Relaxed crystal structures

MnSe (P63mc), relaxed in PBE:
{"group": "P6_3mc", "cell": {"a": 4.096, "c": 6.761}, "sites": [["Mn", "2b", "1/3", "2/3", 0], ["Se", "2b", "1/3", "2/3", 0.3725]]}

MnSe (R3m), relaxed in PBE:
{"group": "R3m", "cell": {"a": 10.851, "c": 3.567}, "sites": [["Mn", "9b", 0.91, 0.09, 0.478], ["Se", "9b", 0.1114, 0.8886, -0.0064]]}

MnSe (Cmcm), relaxed in PBE:
{"group": "Cmcm", "cell": {"a": 3.536, "b": 14.903, "c": 3.537}, "sites": [["Mn", "4c", 0, 0.3042, 0.25], ["Se", "4c", 0, 0.1408, 0.25]]}

MnSe (P4/nmm), relaxed in PBE:
{"group": "P4/nmm", "origin": 2, "cell": {"a": 3.541, "c": 6.927}, "sites": [["Mn", "2c", 0.25, 0.25, 0.1167], ["Se", "2c", 0.25, 0.25, 0.7652]]}

MnSe (P42cm), relaxed in PBE:
{"group": "P4_2cm", "cell": {"a": 5.123, "c": 6.452}, "sites": [["Mn", "4d", 0.2435, 0.2435, 0], ["Se", "4d", 0.2517, 0.2517, 0.3935]]}

MnSe (P63/mmc), relaxed in PBE:
{"group": "P6_3/mmc", "cell": {"a": 3.66, "c": 6.789}, "sites": [["Se", "2a", 0, 0, 0], ["Mn", "2c", "1/3", "2/3", 0.25]]}

MnSe (R32), relaxed in PBE:
{"group": "R32", "cell": {"a": 7.62, "c": 9.331}, "sites": [["Mn", "3a", 0, 0, 0], ["Mn", "9d", 0.5307, 0, 0], ["Se", "3b", 0, 0, 0.5], ["Se", "9e", 0.4831, 0, 0.5]]}
